Relaxed crystal structures

Th2SiS (I41/amd), relaxed in r2SCAN:
{"group": "I4_1/amd", "origin": 2, "cell": {"a": 5.891, "c": 11.854}, "sites": [["Th", "8e", 0, 0.25, 0.1229], ["Si", "4a", 0, 0.75, 0.125], ["S", "4b", 0, 0.25, 0.375]]}

Ag3SiS4 (I-42m), relaxed in r2SCAN:
{"group": "I-42m", "cell": {"a": 5.603, "c": 11.063}, "sites": [["Ag", "2a", 0, 0, 0], ["Ag", "4d", 0, 0.5, 0.25], ["Si", "2b", 0, 0, 0.5], ["S", "8i", 0.2192, 0.2192, 0.3892]]}

Ag3SiS4 (Pmn21), relaxed in r2SCAN:
{"group": "Pmn2_1", "cell": {"a": 7.662, "b": 6.697, "c": 6.717}, "sites": [["Ag", "4b", 0.2569, 0.3221, 0], ["Ag", "2a", 0, 0.1272, 0.4989], ["Si", "2a", 0, 0.8225, -0.0278], ["S", "2a", 0, 0.8149, 0.2872], ["S", "2a", 0, 0.1241, 0.8695], ["S", "4b", 0.2314, 0.679, 0.87]]}

Th2SiS (R-3m), relaxed in r2SCAN:
{"group": "R-3m", "cell": {"a": 4.21, "c": 20.137}, "sites": [["Th", "6c", 0, 0, 0.251], ["Si", "3a", 0, 0, 0], ["S", "3b", 0, 0, 0.5]]}
